Relaxed structures from a DFT study of gaseous MoF5(NHtBu); name: (tert-butylamido)pentafluoromolybdenum

They can include metastable forms and fragments. An ion may have rearranged or come apart. Learned potentials proposed many of the starting structures.

The cation of MoF5(NHtBu) (4 C, 5 F, 10 H, 1 Mo and 1 N atoms, charge +1, doublet), relaxed in ωB97X-D3(BJ):
21
pbc="F F F"
Mo -2.189 0.107 1.274
F -1.628 -1.145 2.444
F -1.689 1.367 2.458
F -3.911 0.044 1.728
F -2.24 -1.158 -0.004
F -2.335 1.376 0.012
C 1.076 -1.492 -0.398
C 0.713 0.032 -0.381
C -0.048 0.421 -1.647
C 1.995 0.866 -0.206
N -0.083 0.167 0.816
H 1.736 -1.644 -1.266
H 1.618 -1.793 0.511
H 0.179 -2.115 -0.519
H 0.613 0.265 -2.511
H -0.332 1.483 -1.628
H -0.945 -0.192 -1.805
H 2.552 0.571 0.697
H 1.758 1.939 -0.15
H 2.649 0.703 -1.075
H 0.513 0.196 1.649

The anion of MoF5(NHtBu) (4 C, 5 F, 10 H, 1 Mo and 1 N atoms, charge -1, doublet), relaxed in ωB97X-D3(BJ):
21
pbc="F F F"
Mo 0.463 -1.948 1.2
F -1.074 -2.81 0.552
F -0.33 -1.714 2.926
F 1.076 -3.733 1.686
F 2.124 -1.349 1.834
F 1.241 -2.098 -0.548
C -0.962 1.994 0.003
C -0.198 0.707 -0.343
C 1.255 1.053 -0.705
C -0.887 0.002 -1.521
N -0.211 -0.175 0.829
H -0.488 2.51 0.854
H -0.974 2.687 -0.854
H -2.007 1.764 0.272
H 1.749 1.552 0.144
H 1.814 0.135 -0.932
H 1.291 1.724 -1.581
H -1.922 -0.263 -1.253
H -0.354 -0.925 -1.77
H -0.906 0.656 -2.411
H -0.699 0.233 1.619

The neutral form of MoF4(NHtBu) (4 C, 4 F, 10 H, 1 Mo and 1 N atoms, doublet), relaxed in ωB97X-D3(BJ):
20
pbc="F F F"
Mo -0.087 -0.032 2.422
F 0.989 -1.449 3.047
F -1.174 1.406 1.87
F 1.107 1.171 3.119
F -1.586 -0.943 2.952
C 0.522 1.424 -0.782
C 0.057 -0.029 -0.644
C 0.802 -0.921 -1.645
C -1.456 -0.153 -0.849
N 0.41 -0.534 0.712
H 1.606 1.503 -0.606
H 0 2.074 -0.066
H 0.308 1.79 -1.799
H 0.492 -1.973 -1.543
H 0.579 -0.599 -2.673
H 1.892 -0.856 -1.497
H -1.722 0.164 -1.87
H -1.78 -1.196 -0.715
H -2.003 0.481 -0.138
H 1.045 -1.328 0.705

The cation of MoF4(NHtBu) (4 C, 4 F, 10 H, 1 Mo and 1 N atoms, charge +1, singlet), relaxed in ωB97X-D3(BJ):
20
pbc="F F F"
Mo 0.152 -0.509 2.292
F 0.73 -2.208 2.591
F -0.6 1.127 2.577
F 1.458 -0.022 3.411
F -1.519 -1.139 2.387
C 0.387 1.592 -0.907
C 0.008 0.126 -0.684
C 0.56 -0.8 -1.766
C -1.493 -0.057 -0.487
N 0.729 -0.276 0.605
H 1.475 1.718 -1.015
H 0.028 2.23 -0.086
H -0.086 1.934 -1.84
H 0.326 -1.854 -1.554
H 0.094 -0.532 -2.726
H 1.65 -0.686 -1.882
H -1.998 0.218 -1.424
H -1.753 -1.104 -0.27
H -1.896 0.602 0.298
H 1.747 -0.361 0.482

The anion of MoF4(NHtBu) (4 C, 4 F, 10 H, 1 Mo and 1 N atoms, charge -1, triplet), relaxed in ωB97X-D3(BJ):
20
pbc="F F F"
Mo -0.084 -0.01 2.435
F 1.046 -1.518 3.084
F -1.229 1.503 1.809
F 1.049 1.255 3.288
F -1.64 -0.812 3.174
C 0.515 1.404 -0.793
C 0.076 -0.062 -0.66
C 0.816 -0.92 -1.695
C -1.441 -0.176 -0.879
N 0.419 -0.561 0.678
H 1.604 1.488 -0.64
H 0.007 2.01 -0.03
H 0.267 1.8 -1.794
H 0.517 -1.979 -1.609
H 0.589 -0.582 -2.72
H 1.907 -0.854 -1.546
H -1.726 0.193 -1.88
H -1.759 -1.228 -0.787
H -1.967 0.415 -0.115
H 1.033 -1.367 0.679
